Relaxed crystal structures

YZr8N9 (I4/mmm), relaxed in r2SCAN:
{"group": "I4/mmm", "cell": {"a": 9.787, "c": 4.619}, "sites": [["Y", "2a", 0, 0, 0], ["Zr", "8h", 0.3331, 0.3331, 0], ["Zr", "8i", 0.3356, 0, 0], ["N", "2b", 0, 0, 0.5], ["N", "8h", 0.1704, 0.1704, 0], ["N", "8j", 0.1675, 0.5, 0]]}

Zr3Si2As4 (P4/nmm), relaxed in r2SCAN:
{"group": "P4/nmm", "origin": 2, "cell": {"a": 3.663, "c": 24.852}, "sites": [["As", "2a", 0.75, 0.25, 0], ["Si", "4f", 0.75, 0.25, 0.3335], ["Zr", "2c", 0.25, 0.25, 0.0891], ["Zr", "2c", 0.25, 0.25, 0.7549], ["Zr", "2c", 0.25, 0.25, 0.4218], ["As", "2c", 0.25, 0.25, 0.8714], ["As", "2c", 0.25, 0.25, 0.207], ["As", "2c", 0.25, 0.25, 0.5396]]}

Zr3Si2As4 (Pmm2), relaxed in r2SCAN:
{"group": "Pmm2", "cell": {"a": 3.648, "b": 10.948, "c": 8.287}, "sites": [["Zr", "1a", 0, 0, 0], ["Zr", "1d", 0.5, 0.5, 0.4694], ["Zr", "2g", 0, 0.3329, 0.9977], ["Zr", "2h", 0.5, 0.1663, 0.4704], ["Si", "1b", 0, 0.5, 0.7337], ["Si", "1c", 0.5, 0, 0.7351], ["Si", "2g", 0, 0.1562, 0.734], ["As", "1a", 0, 0, 0.3527], ["As", "1d", 0.5, 0.5, 0.1206], ["As", "2g", 0, 0.3332, 0.3468], ["As", "2h", 0.5, 0.1668, 0.1196], ["As", "2h", 0.5, 0.3316, 0.7339]]}

Zr2MoSi4As2 (I4/mmm), relaxed in r2SCAN:
{"group": "I4/mmm", "cell": {"a": 3.571, "c": 24.347}, "sites": [["Mo", "2a", 0, 0, 0], ["Si", "8g", 0, 0.5, 0.0785], ["Zr", "4e", 0, 0, 0.3319], ["As", "4e", 0, 0, 0.2108]]}

Zr3Ge2Sb4 (Pmm2), relaxed in r2SCAN:
{"group": "Pmm2", "cell": {"a": 3.903, "b": 11.731, "c": 8.709}, "sites": [["Zr", "1a", 0, 0, 0], ["Zr", "1d", 0.5, 0.5, 0.4953], ["Zr", "2g", 0, 0.3326, 0.007], ["Zr", "2h", 0.5, 0.1623, 0.4956], ["Ge", "1b", 0, 0.5, 0.7511], ["Ge", "1c", 0.5, 0, 0.7481], ["Ge", "2g", 0, 0.1537, 0.7478], ["Sb", "1a", 0, 0, 0.3606], ["Sb", "1d", 0.5, 0.5, 0.1387], ["Sb", "2g", 0, 0.332, 0.3638], ["Sb", "2h", 0.5, 0.1657, 0.136], ["Sb", "2h", 0.5, 0.3285, 0.7506]]}

Zr3Si2As4 (Pnma), relaxed in r2SCAN:
{"group": "Pnma", "cell": {"a": 6.625, "b": 10.841, "c": 9.237}, "sites": [["Zr", "4c", 0.2186, 0.25, 0.333], ["Zr", "8d", 0.2298, 0.5845, 0.3394], ["As", "4c", 0.1118, 0.25, 0.6378], ["As", "8d", 0.1005, 0.5761, 0.6452], ["As", "4c", 0.0972, 0.25, 0.0387], ["Si", "8d", 0.1253, 0.5804, 0.0433]]}

Zr3Si2As4 (Pmmn), relaxed in r2SCAN:
{"group": "Pmmn", "origin": 2, "cell": {"a": 3.645, "b": 10.957, "c": 8.28}, "sites": [["Zr", "2a", 0.25, 0.25, 0.2627], ["Zr", "4e", 0.25, 0.5831, 0.2644], ["As", "2a", 0.25, 0.25, 0.6124], ["As", "4e", 0.25, 0.5836, 0.615], ["As", "2b", 0.25, 0.75, 0.0005], ["Si", "4e", 0.25, 0.0761, -0.0004]]}
